Relaxed crystal structures

La3Sn4 (Cmcm), relaxed in PBEsol:
{"group": "Cmcm", "cell": {"a": 4.496, "b": 11.836, "c": 15.782}, "sites": [["La", "4c", 0, 0.0415, 0.25], ["La", "8f", 0, 0.3268, 0.0974], ["Sn", "4a", 0, 0, 0], ["Sn", "4c", 0, 0.7718, 0.25], ["Sn", "8f", 0, 0.3851, 0.6071]]}

Rb3Sn4 (Immm), relaxed in r2SCAN:
{"group": "Immm", "cell": {"a": 4.644, "b": 5.901, "c": 21.935}, "sites": [["Rb", "2a", 0, 0, 0], ["Rb", "4j", 0.5, 0, 0.1842], ["Sn", "4i", 0, 0, 0.4364], ["Sn", "4j", 0.5, 0, 0.3628]]}

Rb3Sn4 (I-43m), relaxed in r2SCAN:
{"group": "I-43m", "cell": {"a": 8.915}, "sites": [["Rb", "6b", 0, 0.5, 0.5], ["Sn", "8c", 0.1174, 0.1174, 0.1174]]}
